Relaxed structures from a DFT study of Ga(tBu)3 adsorbed on α-cristobalite SiO2(101) with 4.9 single silanols per nm²

They can include metastable forms and reference structures, such as a clean host or a free molecule. Learned potentials proposed many of the starting structures, and made any amorphous part.

A slab (C12GaH43O64Si32), relaxed in r2SCAN+rVV10 with the first 40 atoms held:
152
Lattice="12.8567 0 0 -2.0524 12.6918 0 0 0 32" pbc="T T F"
H 7.08 2.814 5
H 3.353 5.987 5
H -0.375 9.16 5
H 8.755 12.333 5
H 1.73 0.184 5.474
H 10.859 3.357 5.474
H 7.132 6.53 5.474
H 3.405 9.703 5.474
O 5.86 1.102 6.332
O 2.133 4.275 6.332
O 11.262 7.448 6.332
O 7.535 10.621 6.332
Si 6.589 2.542 6.355
Si 2.862 5.715 6.355
Si -0.866 8.888 6.355
Si 8.264 12.061 6.355
Si 2.254 0.294 6.843
O 9.267 0.518 6.773
Si 11.383 3.467 6.843
O 5.539 3.691 6.773
Si 7.656 6.64 6.843
O 1.812 6.864 6.773
Si 3.929 9.813 6.843
O 10.941 10.037 6.773
O 0 2.816 6.898
O 9.129 5.989 6.898
O 5.402 9.162 6.898
O 1.675 12.335 6.898
Si 5.232 0.017 7.345
O 2.383 1.84 7.29
Si 1.505 3.19 7.345
O 11.512 5.013 7.29
Si 10.634 6.363 7.345
O 7.785 8.186 7.29
Si 6.907 9.536 7.345
O 4.058 11.358 7.29
O 7.806 2.577 7.414
O 4.078 5.75 7.414
O 0.351 8.923 7.414
O 9.48 12.096 7.414
Si 1.656 8.069 7.845
Si 9.102 1.717 7.851
O 10.406 2.673 7.866
Si 5.375 4.891 7.852
O 6.681 5.843 7.865
O 2.954 9.025 7.863
Si 10.78 11.238 7.852
O -0.775 12.195 7.862
O 5.272 0.664 8.819
O 1.51 3.826 8.832
O 10.631 6.968 8.846
O 6.94 10.19 8.815
O 8.885 1.129 9.339
O 5.157 4.316 9.345
O 1.495 7.497 9.346
O 10.604 10.656 9.35
O 5.565 8.457 10.215
O 1.748 11.696 10.212
Si 4.603 0.409 10.258
O 0.065 2.173 10.263
Si 0.875 3.573 10.292
O 9.213 5.331 10.345
Si 10.007 6.743 10.317
Si 6.287 9.906 10.256
O 3.59 1.614 10.598
O 5.226 11.073 10.601
O -0.128 4.787 10.673
O 9.014 7.961 10.682
Si 9.387 1.292 10.869
Si 5.668 4.483 10.873
Si 2.013 7.738 10.861
Si -1.755 10.874 10.877
O 10.865 0.674 11.043
O 7.131 3.821 11.041
O 3.473 7.112 11.112
O -0.287 10.25 11.114
O 2.125 9.302 11.232
O -1.631 12.443 11.239
O 9.502 2.85 11.286
O 5.824 6.039 11.275
O 5.762 0.398 11.386
Si 12.39 1.095 11.357
O 2.045 3.577 11.402
Si 8.657 4.223 11.384
O 11.199 6.752 11.413
Si 5.031 7.441 11.369
O 7.453 9.964 11.371
Si 1.254 10.655 11.356
Si 5.014 12.203 11.745
O 8.354 0.491 11.824
Si 3.362 2.713 11.769
O 4.632 3.714 11.846
Si -0.292 5.969 11.761
O 0.949 6.984 11.813
Si 8.773 9.129 11.784
O 10.054 10.112 11.843
O 12.481 1.739 12.843
O 5.274 8.147 12.816
O 1.466 11.343 12.819
O 8.855 4.887 12.857
O 3.051 1.971 13.179
H 6.174 8.093 13.169
O 8.378 8.519 13.234
H 2.354 11.262 13.193
O 4.661 11.492 13.166
H 3.325 1.051 13.268
H 0.491 1.793 13.262
O -0.366 5.354 13.283
H 2.571 5.599 13.339
H 5.027 10.616 13.33
H 11.925 4.583 13.427
H -1.263 8.166 13.466
H 8.704 4.338 13.63
H 9.031 8.05 13.764
H 2.052 8.09 13.867
C 2.892 5.505 14.379
H 3.964 5.756 14.409
H -0.027 9.011 14.393
H 11.268 3.3 14.478
C -1.028 8.581 14.451
H 11.13 9.416 14.62
H 2.797 4.456 14.666
H 9.972 6.546 14.651
H 0.953 3.042 14.871
C 2.394 7.884 14.884
H 3.476 8.076 14.908
C 2.114 6.44 15.306
Ga 0.14 6.008 15.371
C 11.145 3.646 15.514
H 1.917 8.608 15.549
H 10.317 4.356 15.555
C 10.24 7.065 15.581
C -1.167 7.544 15.566
H 9.558 7.921 15.72
C 0.676 3.154 15.923
H 10.833 2.746 16.064
C -0.419 4.203 16.121
H 0.342 2.171 16.289
H 10.032 6.375 16.402
H 1.591 3.405 16.462
C 2.639 6.268 16.738
H 3.709 6.518 16.778
C -0.868 8.219 16.909
H 0.145 8.629 16.945
H 2.534 5.242 17.1
H 11.295 9.056 17.081
H 2.129 6.927 17.448
C -0.649 4.396 17.624
H 11.375 5.075 17.828
H -0.978 7.53 17.752
H 11.969 3.437 18.105
H 0.236 4.797 18.128

A slab (C12GaH43O64Si32), relaxed in r2SCAN+rVV10 with the first 40 atoms held:
152
Lattice="12.8567 0 0 -2.0524 12.6918 0 0 0 32" pbc="T T F"
H 7.08 2.814 5
H 3.353 5.987 5
H -0.375 9.16 5
H 8.755 12.333 5
H 1.73 0.184 5.474
H 10.859 3.357 5.474
H 7.132 6.53 5.474
H 3.405 9.703 5.474
O 5.86 1.102 6.332
O 2.133 4.275 6.332
O 11.262 7.448 6.332
O 7.535 10.621 6.332
Si 6.589 2.542 6.355
Si 2.862 5.715 6.355
Si -0.866 8.888 6.355
Si 8.264 12.061 6.355
Si 2.254 0.294 6.843
O 9.267 0.518 6.773
Si 11.383 3.467 6.843
O 5.539 3.691 6.773
Si 7.656 6.64 6.843
O 1.812 6.864 6.773
Si 3.929 9.813 6.843
O 10.941 10.037 6.773
O 0 2.816 6.898
O 9.129 5.989 6.898
O 5.402 9.162 6.898
O 1.675 12.335 6.898
Si 5.232 0.017 7.345
O 2.383 1.84 7.29
Si 1.505 3.19 7.345
O 11.512 5.013 7.29
Si 10.634 6.363 7.345
O 7.785 8.186 7.29
Si 6.907 9.536 7.345
O 4.058 11.358 7.29
O 7.806 2.577 7.414
O 4.078 5.75 7.414
O 0.351 8.923 7.414
O 9.48 12.096 7.414
Si 5.381 4.895 7.844
Si 9.102 1.719 7.851
O 10.409 2.669 7.866
O 6.681 5.85 7.863
Si 1.651 8.065 7.852
O 2.952 9.021 7.863
Si 10.778 11.237 7.855
O -0.775 12.192 7.864
O 5.229 0.655 8.831
O 1.531 3.802 8.839
O 10.672 6.997 8.827
O 6.941 10.179 8.822
O 8.865 1.159 9.347
O 5.205 4.313 9.339
O 1.475 7.476 9.346
O 10.572 10.671 9.354
O 9.261 5.271 10.21
O 5.484 8.509 10.223
Si 4.604 0.393 10.295
O 0.087 2.13 10.277
Si 0.878 3.541 10.288
Si 10.014 6.705 10.266
Si 6.281 9.918 10.265
O 1.767 11.67 10.27
O -0.134 4.752 10.633
O 8.976 7.888 10.62
O 5.268 11.12 10.616
O 3.587 1.59 10.689
Si 9.393 1.309 10.869
Si 5.72 4.541 10.855
Si 1.974 7.682 10.874
Si 11.067 10.831 10.89
O 10.861 0.657 10.996
O 7.178 3.898 11.091
O 3.444 7.061 11.11
O -0.311 10.214 11.066
O 5.852 6.104 11.226
O 9.551 2.864 11.301
O 2.084 9.245 11.251
O -1.681 12.386 11.323
O 5.786 0.414 11.393
Si 12.379 1.063 11.368
O 2.041 3.55 11.415
Si 8.726 4.253 11.36
O 11.171 6.71 11.397
Si 4.985 7.461 11.36
O 7.448 9.908 11.384
Si 1.222 10.606 11.373
O 8.371 0.53 11.847
Si 3.413 2.775 11.773
O 4.652 3.796 11.808
Si -0.337 5.898 11.762
O 0.927 6.897 11.829
Si 8.754 9.028 11.754
O 10.037 10.01 11.83
Si 5.04 12.234 11.772
O 8.937 4.98 12.805
O 5.194 8.13 12.83
O 12.556 1.673 12.863
O 1.342 11.245 12.856
H 12.227 2.56 13.04
H 9.797 4.869 13.226
O -0.624 5.178 13.196
H 6.086 8.062 13.198
O 8.394 8.317 13.173
O 4.701 11.514 13.187
O 3.335 2.186 13.302
H 6.325 2.447 13.336
H 8.739 7.43 13.324
H 5.041 10.625 13.335
H 2.216 11.302 13.259
H 2.717 1.461 13.481
H 2.425 4.948 13.516
H 5.773 4.94 13.84
H 0.068 5.165 13.867
C 6.662 2.375 14.373
H 7.73 2.645 14.385
H 3.667 5.832 14.394
H 2.254 0.086 14.523
C 2.679 5.38 14.489
H 6.591 1.329 14.677
H 1.974 6.21 14.672
H 0.862 3.323 14.771
C 6.123 4.752 14.857
H 7.2 4.969 14.875
H 2.731 12.571 14.904
C 5.878 3.308 15.297
Ga 3.916 2.834 15.398
H 5.633 5.473 15.516
C 2.119 0.445 15.552
H 1.275 1.135 15.57
C 2.592 4.356 15.62
C 1.153 3.853 15.685
H 0.458 4.7 15.834
C 2.463 12.688 15.958
H -0.236 12.24 16.111
C 3.402 1.025 16.156
H 2.148 11.703 16.334
H 5.431 0.267 16.488
H 0.98 3.171 16.52
C 6.417 3.159 16.726
H 7.484 3.427 16.755
C 2.921 5.05 16.945
H 3.926 5.48 16.947
H 6.332 2.137 17.1
H 2.217 5.875 17.132
H 5.903 3.818 17.432
C 3.178 1.221 17.66
H 2.85 4.368 17.797
H 2.335 1.885 17.868
H 2.956 0.258 18.143
H 4.059 1.636 18.158

A slab (C12GaH43O64Si32), relaxed in r2SCAN+rVV10 with the first 40 atoms held:
152
Lattice="12.8567 0 0 -2.0524 12.6918 0 0 0 32" pbc="T T F"
H 7.08 2.814 5
H 3.353 5.987 5
H -0.375 9.16 5
H 8.755 12.333 5
H 1.73 0.184 5.474
H 10.859 3.357 5.474
H 7.132 6.53 5.474
H 3.405 9.703 5.474
O 5.86 1.102 6.332
O 2.133 4.275 6.332
O 11.262 7.448 6.332
O 7.535 10.621 6.332
Si 6.589 2.542 6.355
Si 2.862 5.715 6.355
Si -0.866 8.888 6.355
Si 8.264 12.061 6.355
Si 2.254 0.294 6.843
O 9.267 0.518 6.773
Si 11.383 3.467 6.843
O 5.539 3.691 6.773
Si 7.656 6.64 6.843
O 1.812 6.864 6.773
Si 3.929 9.813 6.843
O 10.941 10.037 6.773
O 0 2.816 6.898
O 9.129 5.989 6.898
O 5.402 9.162 6.898
O 1.675 12.335 6.898
Si 5.232 0.017 7.345
O 2.383 1.84 7.29
Si 1.505 3.19 7.345
O 11.512 5.013 7.29
Si 10.634 6.363 7.345
O 7.785 8.186 7.29
Si 6.907 9.536 7.345
O 4.058 11.358 7.29
O 7.806 2.577 7.414
O 4.078 5.75 7.414
O 0.351 8.923 7.414
O 9.48 12.096 7.414
Si 9.11 1.722 7.846
O 10.41 2.678 7.863
Si 5.377 4.893 7.854
O 6.68 5.846 7.863
Si 1.649 8.064 7.854
O 2.952 9.02 7.865
Si 10.774 11.236 7.85
O -0.773 12.186 7.866
O 5.245 0.618 8.848
O 1.536 3.827 8.824
O 10.689 7.014 8.815
O 6.918 10.175 8.828
O 8.944 1.153 9.346
O 10.523 10.659 9.336
O 5.184 4.327 9.355
O 1.449 7.495 9.354
O 0.182 2.086 10.243
O 9.246 5.306 10.175
Si 10.02 6.727 10.247
O 5.499 8.473 10.23
Si 4.619 0.365 10.315
Si 0.902 3.536 10.274
Si 6.287 9.886 10.281
O 1.771 11.646 10.306
O -0.159 4.701 10.63
O 8.983 7.912 10.587
O 3.62 1.574 10.689
O 5.264 11.075 10.68
Si 9.462 1.369 10.865
Si 5.694 4.516 10.883
Si 1.934 7.652 10.891
Si 11.056 10.799 10.857
O -0.332 10.139 10.963
O 10.925 0.745 11.103
O 7.175 3.908 11.069
O 3.418 7.053 11.086
O 9.565 2.928 11.265
Si 8.714 4.298 11.333
O 5.805 6.075 11.292
O 2.031 9.205 11.338
O -1.643 12.348 11.286
O 5.803 0.362 11.423
Si 12.48 1.064 11.38
O 2.075 3.592 11.384
O 11.176 6.729 11.377
Si 4.954 7.445 11.367
O 7.459 9.89 11.39
Si 1.171 10.572 11.359
O 8.409 0.585 11.804
Si 3.387 2.74 11.793
O 4.673 3.718 11.846
Si -0.379 5.847 11.756
O 0.907 6.827 11.83
Si 8.767 9.012 11.758
O 10.044 10.005 11.837
Si 5.114 12.262 11.765
O -0.164 1.75 12.842
O 8.908 5.043 12.772
O 5.109 8.159 12.824
O 1.273 11.308 12.803
H 0.732 1.705 13.204
O 2.998 2.117 13.241
H 9.771 4.921 13.192
O -0.743 5.158 13.184
H 8.698 7.326 13.222
H 5.99 8.132 13.22
O 8.443 8.255 13.157
H 6.889 2.102 13.251
O 5.044 11.631 13.279
H -0.365 4.293 13.374
H 4.766 10.708 13.358
H 1.158 10.801 13.61
H 7.731 11.235 13.61
H 3.576 1.465 13.651
H 9.39 1.852 13.894
C 6.716 2.396 14.288
H 6.843 3.489 14.33
H 5.671 2.19 14.528
H 3.204 10.237 14.457
H 8.477 12.554 14.507
H 2.486 12.68 14.543
C 8.139 11.519 14.583
H 9.027 10.893 14.759
C 9.103 2.158 14.902
H 9.17 3.256 14.948
H 6.341 9.436 14.911
C 7.682 1.719 15.26
Ga 5.447 12.395 15.389
C 3.338 10.271 15.545
H 9.848 1.761 15.594
C 2.522 12.598 15.635
C 7.122 11.315 15.709
H 4.094 9.53 15.807
C 6.816 9.823 15.817
H 7.743 9.251 15.958
H 2.387 9.925 15.982
H 1.551 12.197 15.969
H 4.67 0.909 16.057
C 3.666 11.675 16.058
C 7.382 2.229 16.677
H 7.522 3.319 16.722
H 6.157 9.598 16.66
H 10.085 0.131 17.017
H 6.354 2.025 16.984
C 7.741 11.77 17.034
H 8.648 11.187 17.25
H 8.048 1.789 17.426
C 3.729 11.619 17.587
H 4.499 10.925 17.935
H 7.059 11.628 17.878
H 2.77 11.274 18.003
H 3.939 12.596 18.029

A slab (C12GaH43O64Si32), relaxed in r2SCAN+rVV10 with the first 40 atoms held:
152
Lattice="12.8567 0 0 -2.0524 12.6918 0 0 0 32" pbc="T T F"
H 7.08 2.814 5
H 3.353 5.987 5
H -0.375 9.16 5
H 8.755 12.333 5
H 1.73 0.184 5.474
H 10.859 3.357 5.474
H 7.132 6.53 5.474
H 3.405 9.703 5.474
O 5.86 1.102 6.332
O 2.133 4.275 6.332
O 11.262 7.448 6.332
O 7.535 10.621 6.332
Si 6.589 2.542 6.355
Si 2.862 5.715 6.355
Si -0.866 8.888 6.355
Si 8.264 12.061 6.355
Si 2.254 0.294 6.843
O 9.267 0.518 6.773
Si 11.383 3.467 6.843
O 5.539 3.691 6.773
Si 7.656 6.64 6.843
O 1.812 6.864 6.773
Si 3.929 9.813 6.843
O 10.941 10.037 6.773
O 0 2.816 6.898
O 9.129 5.989 6.898
O 5.402 9.162 6.898
O 1.675 12.335 6.898
Si 5.232 0.017 7.345
O 2.383 1.84 7.29
Si 1.505 3.19 7.345
O 11.512 5.013 7.29
Si 10.634 6.363 7.345
O 7.785 8.186 7.29
Si 6.907 9.536 7.345
O 4.058 11.358 7.29
O 7.806 2.577 7.414
O 4.078 5.75 7.414
O 0.351 8.923 7.414
O 9.48 12.096 7.414
Si 9.11 1.723 7.846
Si 1.644 8.064 7.849
Si 10.777 11.237 7.85
O 10.409 2.679 7.863
Si 5.377 4.894 7.857
O 6.681 5.847 7.864
O 2.953 9.013 7.867
O -0.773 12.188 7.864
O 1.54 3.843 8.814
O 10.668 7.004 8.822
O 6.945 10.154 8.836
O 5.253 0.6 8.859
O 8.942 1.156 9.345
O 1.391 7.487 9.335
O 10.546 10.666 9.339
O 5.19 4.347 9.37
O 0.168 2.083 10.192
O 9.241 5.3 10.215
O 5.505 8.457 10.228
Si 4.631 0.332 10.328
Si 0.892 3.53 10.25
Si 10.017 6.722 10.265
Si 6.314 9.862 10.287
O 1.777 11.617 10.305
O -0.173 4.687 10.612
O 8.988 7.907 10.628
O 3.634 1.546 10.701
O 5.283 11.052 10.653
Si 9.451 1.36 10.868
Si 5.678 4.515 10.908
Si 1.912 7.616 10.858
Si 11.074 10.822 10.86
O 3.394 6.983 10.96
O -0.321 10.152 10.989
O 10.923 0.747 11.094
O 7.16 3.917 11.11
O 9.544 2.914 11.289
Si 4.899 7.433 11.322
O 2.038 9.16 11.326
O -1.626 12.376 11.279
Si 12.478 1.08 11.354
O 2.068 3.575 11.354
Si 8.705 4.29 11.368
O 5.761 6.069 11.364
O 11.186 6.719 11.382
O 7.462 9.859 11.419
Si 1.197 10.543 11.372
O 5.802 0.304 11.454
O 8.391 0.569 11.789
Si 3.37 2.722 11.785
Si -0.38 5.82 11.752
O 0.915 6.789 11.828
Si 8.8 9.021 11.795
O 10.043 10.054 11.832
Si 5.126 12.211 11.767
O 4.658 3.698 11.857
O 4.983 8.263 12.725
O -0.151 1.813 12.792
O 8.889 5.008 12.821
O 1.334 11.244 12.829
H 0.743 1.751 13.159
O 2.943 2.121 13.229
H 9.784 4.993 13.188
O -0.734 5.106 13.171
O 8.642 8.316 13.239
H 5.002 10.518 13.2
O 5.09 11.483 13.247
H -0.428 4.199 13.292
H 8.567 7.355 13.257
H 7.929 11.681 13.471
H 6.896 1.722 13.603
H 4.897 7.804 13.565
H 1.539 10.7 13.594
H 3.556 1.557 13.715
H 9.845 0.689 13.925
H 4.879 0.29 14.324
H 3.39 9.7 14.252
C 8.146 12.403 14.262
H 9.24 12.468 14.358
C 7.056 1.991 14.651
H 8.125 2.178 14.783
H 6.537 2.949 14.809
H 5.906 8.847 14.978
C 5.035 0.73 15.317
C 3.23 9.921 15.312
H 8.022 9.881 15.34
H 4.518 1.702 15.376
H 2.542 10.766 15.388
Ga 5.505 11.887 15.488
C 6.519 0.933 15.617
C 7.533 12.003 15.602
H 2.72 9.045 15.743
H 4.549 0.079 16.047
C 5.411 8.933 15.95
C 8.185 10.695 16.048
H 4.806 8.028 16.119
C 4.536 10.185 16.07
H 9.273 10.839 16.127
H 9.601 1.379 16.334
C 9.949 0.387 16.63
H 11.043 0.445 16.731
H 6.208 8.923 16.693
C 6.631 1.474 17.047
H 7.833 10.371 17.031
H 6.026 2.388 17.149
H 7.655 1.736 17.313
C 4.186 10.385 17.549
H 9.546 0.171 17.624
H 3.475 11.202 17.695
H 6.265 0.762 17.791
H 3.725 9.476 17.964
H 5.071 10.601 18.155
